Relaxed structures: Fm-3m KF(100) on Pna21 CdP2(100)

10 cells of KF(100) on 5 of CdP2(100), with [021] along [012]; the film is strained by +2.4% and −2.0% in the plane and +0.1% along its normal. The learned potential PET-MAD placed the film on the substrate, for up to three pairs of terminations. DFT then relaxed up to 6 Å on each side of the interface, with the rest of the substrate held and the rest of the film rigid, and the same atoms of each slab alone.

The interface (40 Cd, 70 F, 70 K and 80 P atoms), relaxed in r2SCAN+rVV10:
260
Lattice="-10.3401 5.4024 0 -5.1701 -10.8047 0 0 0 50.4" pbc="T T F"
P -5.818 -8.306 7.042
P -10.988 -2.904 7.042
P -5.818 -2.904 7.042
P -10.988 2.499 7.042
P -5.818 2.499 7.042
Cd -12.715 -4.758 7.327
Cd -7.545 -4.758 7.327
Cd -2.375 -4.758 7.327
Cd -7.545 0.645 7.327
Cd -2.375 0.645 7.327
P -12.099 -6.962 8.334
P -6.929 -6.962 8.334
P -12.099 -1.56 8.334
P -6.929 -1.56 8.334
P -1.759 -1.56 8.334
P -4.46 -9.308 8.486
P -9.63 -3.906 8.486
P -4.46 -3.906 8.486
P -9.63 1.497 8.486
P -4.46 1.497 8.486
P -8.552 -7.787 9.592
P -13.722 -2.385 9.592
P -8.552 -2.385 9.592
P -3.382 -2.385 9.592
P -8.552 3.017 9.592
Cd -10.326 -5.959 9.933
Cd -5.156 -5.959 9.933
Cd -10.326 -0.557 9.933
Cd -5.156 -0.557 9.933
Cd -10.326 4.845 9.933
Cd -7.752 -8.645 11.826
Cd -12.922 -3.242 11.826
Cd -7.752 -3.242 11.826
Cd -2.582 -3.242 11.826
Cd -7.752 2.16 11.826
P -11.135 -5.085 12.161
P -5.965 -5.085 12.161
P -11.135 0.318 12.161
P -5.965 0.318 12.161
P -0.795 0.318 12.161
P -12.153 -6.628 13.284
P -6.983 -6.628 13.284
P -12.153 -1.226 13.284
P -6.983 -1.226 13.284
P -1.813 -1.226 13.284
P -14.738 -4.176 13.409
P -9.568 -4.176 13.409
P -4.398 -4.176 13.409
P -9.568 1.226 13.409
P -4.398 1.226 13.409
P -13.72 -5.72 14.533
P -8.55 -5.72 14.533
P -3.38 -5.72 14.533
P -8.55 -0.317 14.533
P -3.38 -0.317 14.533
Cd -10.337 -7.562 14.868
Cd -5.167 -7.562 14.868
Cd -10.337 -2.16 14.868
Cd -5.167 -2.16 14.868
Cd -10.337 3.242 14.868
Cd -12.922 -4.861 16.785
Cd -7.752 -4.861 16.785
Cd -2.582 -4.861 16.785
Cd -7.752 0.541 16.785
Cd -2.582 0.541 16.785
P -5.965 -8.421 17.12
P -11.135 -3.019 17.12
P -5.965 -3.019 17.12
P -11.135 2.384 17.12
P -5.965 2.384 17.12
P -12.153 -6.877 18.244
P -6.983 -6.877 18.244
P -12.153 -1.475 18.244
P -6.983 -1.475 18.244
P -1.813 -1.475 18.244
P -14.738 -3.927 18.368
P -9.568 -3.927 18.368
P -4.398 -3.927 18.368
P -9.568 1.475 18.368
P -4.398 1.475 18.368
P -8.55 -7.786 19.492
P -13.72 -2.384 19.492
P -8.55 -2.384 19.492
P -3.38 -2.384 19.492
P -8.55 3.019 19.492
Cd -10.337 -5.943 19.827
Cd -5.167 -5.944 19.827
Cd -10.337 -0.541 19.827
Cd -5.167 -0.541 19.827
Cd -10.337 4.861 19.827
Cd -7.745 -8.705 21.725
Cd -12.884 -3.246 21.742
Cd -7.706 2.182 21.715
Cd -7.818 -3.263 21.762
Cd -2.642 -3.214 21.79
P -11.213 0.311 22.048
P -5.932 0.342 22.029
P -11.106 -5.08 22.106
P -6.011 -5.068 22.078
P -0.814 0.224 22.102
P -7.022 -1.192 23.091
P -12.183 -6.605 23.213
P -7.117 -6.599 23.154
P -9.567 1.211 23.213
P -14.716 -4.251 23.288
P -1.793 -1.291 23.316
P -12.211 -1.193 23.264
P -4.342 1.161 23.329
P -9.573 -4.195 23.444
P -4.461 -4.151 23.39
Cd -4.995 -7.434 24.232
P -8.409 -0.148 24.41
Cd -10.296 -7.612 24.644
P -8.495 -5.665 24.615
P -3.325 -5.556 24.607
P -13.562 -5.545 24.573
Cd -10.165 -1.965 24.644
P -3.268 -0.237 24.577
Cd -10.013 3.253 24.635
Cd -5.176 -1.991 24.665
F -5.688 2.34 26.807
F -6.041 -1.866 26.851
F -9.573 2.624 26.932
F -10.064 -1.545 26.995
K -11.561 0.837 27.19
K -8.266 -3.549 27.251
K -7.697 0.603 27.257
K -12.543 -6.495 27.425
K -4.592 -4.101 27.435
K -12.137 -3.044 27.383
K -0.769 -0.545 27.38
K -4.149 -0.087 27.527
K -5.248 -7.723 27.622
K -8.741 -7.06 27.588
F -10.422 -5.027 27.625
F -2.672 -2.33 27.597
F -7.373 -9.231 27.734
F -3.108 -6.242 27.746
F -6.67 -5.548 27.707
F -14.197 -4.512 27.726
K -9.932 -1.285 29.943
F -7.8 0.393 29.877
F -11.384 0.892 30.042
K -9.433 2.554 30.035
F -12.494 -6.722 30.085
K -10.408 -5.003 30.146
F -4.733 -3.915 30.14
F -8.327 -3.353 30.051
F -11.952 -2.889 30.139
K -2.646 -2.358 30.127
K -6.268 -1.819 30.077
F -0.602 -0.736 30.13
F -4.285 -0.143 30.126
K -7.291 -9.359 30.216
F -5.25 -7.724 30.219
F -8.891 -7.196 30.19
K -3.155 -6.114 30.203
K -6.786 -5.554 30.198
K -14.043 -4.493 30.202
K -5.745 2.031 30.156
F -7.313 -9.353 32.774
K -5.245 -7.733 32.774
K -8.864 -7.193 32.774
K -12.483 -6.652 32.774
F -3.177 -6.112 32.774
F -6.796 -5.572 32.774
F -10.415 -5.032 32.774
F -14.034 -4.491 32.774
K -4.728 -3.951 32.774
K -8.347 -3.411 32.774
K -11.966 -2.871 32.774
F -2.66 -2.33 32.774
F -6.279 -1.79 32.774
F -9.898 -1.25 32.774
K -0.592 -0.71 32.774
K -4.211 -0.169 32.774
K -7.83 0.371 32.774
K -11.449 0.911 32.774
F -5.762 1.991 32.774
F -9.381 2.532 32.774
K -7.313 -9.353 35.416
F -5.245 -7.733 35.416
F -8.864 -7.193 35.416
F -12.483 -6.652 35.416
K -3.177 -6.112 35.416
K -6.796 -5.572 35.416
K -10.415 -5.032 35.416
K -14.034 -4.491 35.416
F -4.728 -3.951 35.416
F -8.347 -3.411 35.416
F -11.966 -2.871 35.416
K -2.66 -2.33 35.416
K -6.279 -1.79 35.416
K -9.898 -1.25 35.416
F -0.592 -0.71 35.416
F -4.211 -0.169 35.416
F -7.83 0.371 35.416
F -11.449 0.911 35.416
K -5.762 1.991 35.416
K -9.381 2.532 35.416
F -7.313 -9.353 38.058
K -5.245 -7.733 38.058
K -8.864 -7.193 38.058
K -12.483 -6.652 38.058
F -3.177 -6.112 38.058
F -6.796 -5.572 38.058
F -10.415 -5.032 38.058
F -14.034 -4.491 38.058
K -4.728 -3.951 38.058
K -8.347 -3.411 38.058
K -11.966 -2.871 38.058
F -2.66 -2.33 38.058
F -6.279 -1.79 38.058
F -9.898 -1.25 38.058
K -0.592 -0.71 38.058
K -4.211 -0.169 38.058
K -7.83 0.371 38.058
K -11.449 0.911 38.058
F -5.762 1.991 38.058
F -9.381 2.532 38.058
K -7.303 -9.346 40.702
F -5.242 -7.728 40.714
F -8.861 -7.188 40.714
F -12.48 -6.648 40.714
K -3.168 -6.105 40.702
K -6.787 -5.565 40.702
K -10.406 -5.024 40.702
K -14.025 -4.484 40.702
F -4.725 -3.946 40.714
F -8.344 -3.406 40.714
F -11.963 -2.866 40.714
K -2.651 -2.323 40.702
K -6.27 -1.783 40.702
K -9.889 -1.243 40.702
F -0.589 -0.705 40.714
F -4.208 -0.165 40.714
F -7.827 0.375 40.714
F -11.446 0.916 40.714
K -5.753 1.999 40.702
K -9.371 2.539 40.702
F -7.313 -9.355 43.324
K -5.245 -7.733 43.347
K -8.864 -7.193 43.347
K -12.483 -6.653 43.347
F -3.177 -6.114 43.324
F -6.796 -5.574 43.324
F -10.415 -5.034 43.324
F -14.034 -4.493 43.324
K -4.728 -3.952 43.347
K -8.347 -3.411 43.347
K -11.966 -2.871 43.347
F -2.66 -2.332 43.324
F -6.279 -1.792 43.324
F -9.898 -1.252 43.324
K -0.592 -0.71 43.347
K -4.211 -0.17 43.347
K -7.83 0.37 43.347
K -11.449 0.91 43.347
F -5.762 1.99 43.324
F -9.381 2.53 43.324

The strained slab of Fm-3m KF(100) alone (70 F and 70 K atoms), relaxed in r2SCAN+rVV10:
140
Lattice="-10.3401 5.4024 0 -5.1701 -10.8047 0 0 0 30.24" pbc="T T F"
F -7.311 -9.379 7.209
K -5.241 -7.759 7.189
K -8.861 -7.215 7.19
K -12.482 -6.678 7.186
F -3.175 -6.139 7.209
F -6.794 -5.596 7.212
F -10.415 -5.056 7.21
F -14.034 -4.516 7.209
K -4.725 -3.98 7.188
K -8.344 -3.436 7.19
K -11.964 -2.896 7.187
F -2.658 -2.357 7.21
F -6.277 -1.815 7.208
F -9.897 -1.275 7.212
K -0.592 -0.732 7.188
K -4.21 -0.195 7.187
K -7.827 0.348 7.188
K -11.447 0.887 7.187
F -5.76 1.967 7.211
F -9.38 2.506 7.21
K -7.315 -9.376 9.839
F -5.245 -7.756 9.829
F -8.864 -7.213 9.828
F -12.482 -6.673 9.826
K -3.172 -6.139 9.839
K -6.796 -5.595 9.84
K -10.415 -5.053 9.838
K -14.03 -4.514 9.838
F -4.728 -3.974 9.826
F -8.348 -3.433 9.827
F -11.968 -2.888 9.828
K -2.659 -2.353 9.839
K -6.279 -1.812 9.838
K -9.895 -1.271 9.841
F -0.59 -0.73 9.828
F -4.211 -0.191 9.827
F -7.829 0.35 9.828
F -11.449 0.889 9.829
K -5.76 1.97 9.839
K -9.38 2.511 9.839
F -7.308 -9.375 12.481
K -5.24 -7.754 12.481
K -8.859 -7.214 12.481
K -12.478 -6.674 12.481
F -3.172 -6.134 12.481
F -6.791 -5.593 12.481
F -10.41 -5.053 12.481
F -14.029 -4.513 12.481
K -4.723 -3.973 12.481
K -8.342 -3.432 12.481
K -11.961 -2.892 12.481
F -2.655 -2.352 12.481
F -6.274 -1.812 12.481
F -9.893 -1.271 12.481
K -0.587 -0.731 12.481
K -4.206 -0.191 12.481
K -7.825 0.349 12.481
K -11.444 0.89 12.481
F -5.757 1.97 12.481
F -9.376 2.51 12.481
K -7.308 -9.375 15.123
F -5.24 -7.754 15.123
F -8.859 -7.214 15.123
F -12.478 -6.674 15.123
K -3.172 -6.134 15.123
K -6.791 -5.593 15.123
K -10.41 -5.053 15.123
K -14.029 -4.513 15.123
F -4.723 -3.973 15.123
F -8.342 -3.432 15.123
F -11.961 -2.892 15.123
K -2.655 -2.352 15.123
K -6.274 -1.812 15.123
K -9.893 -1.271 15.123
F -0.587 -0.731 15.123
F -4.206 -0.191 15.123
F -7.825 0.349 15.123
F -11.444 0.89 15.123
K -5.757 1.97 15.123
K -9.376 2.51 15.123
F -7.308 -9.375 17.766
K -5.24 -7.754 17.766
K -8.859 -7.214 17.766
K -12.478 -6.674 17.766
F -3.172 -6.134 17.766
F -6.791 -5.593 17.766
F -10.41 -5.053 17.766
F -14.029 -4.513 17.766
K -4.723 -3.973 17.766
K -8.342 -3.432 17.766
K -11.961 -2.892 17.766
F -2.655 -2.352 17.766
F -6.274 -1.812 17.766
F -9.893 -1.271 17.766
K -0.587 -0.731 17.766
K -4.206 -0.191 17.766
K -7.825 0.349 17.766
K -11.444 0.89 17.766
F -5.757 1.97 17.766
F -9.376 2.51 17.766
K -7.299 -9.368 20.409
F -5.237 -7.75 20.421
F -8.856 -7.209 20.421
F -12.475 -6.669 20.421
K -3.163 -6.126 20.409
K -6.782 -5.586 20.409
K -10.401 -5.046 20.409
K -14.02 -4.506 20.409
F -4.72 -3.968 20.421
F -8.339 -3.428 20.421
F -11.958 -2.888 20.421
K -2.646 -2.345 20.409
K -6.265 -1.804 20.409
K -9.884 -1.264 20.409
F -0.584 -0.727 20.421
F -4.203 -0.186 20.421
F -7.822 0.354 20.421
F -11.441 0.894 20.421
K -5.748 1.977 20.409
K -9.367 2.517 20.409
F -7.308 -9.377 23.031
F -3.172 -6.135 23.031
F -6.791 -5.595 23.031
F -10.41 -5.055 23.031
F -14.029 -4.515 23.031
F -2.655 -2.354 23.031
F -6.274 -1.814 23.031
F -9.893 -1.273 23.031
F -5.757 1.968 23.031
F -9.376 2.508 23.031
K -5.24 -7.755 23.054
K -8.859 -7.215 23.054
K -12.478 -6.674 23.054
K -4.723 -3.973 23.054
K -8.342 -3.433 23.054
K -11.961 -2.893 23.054
K -0.587 -0.732 23.054
K -4.206 -0.192 23.054
K -7.825 0.349 23.054
K -11.444 0.889 23.054
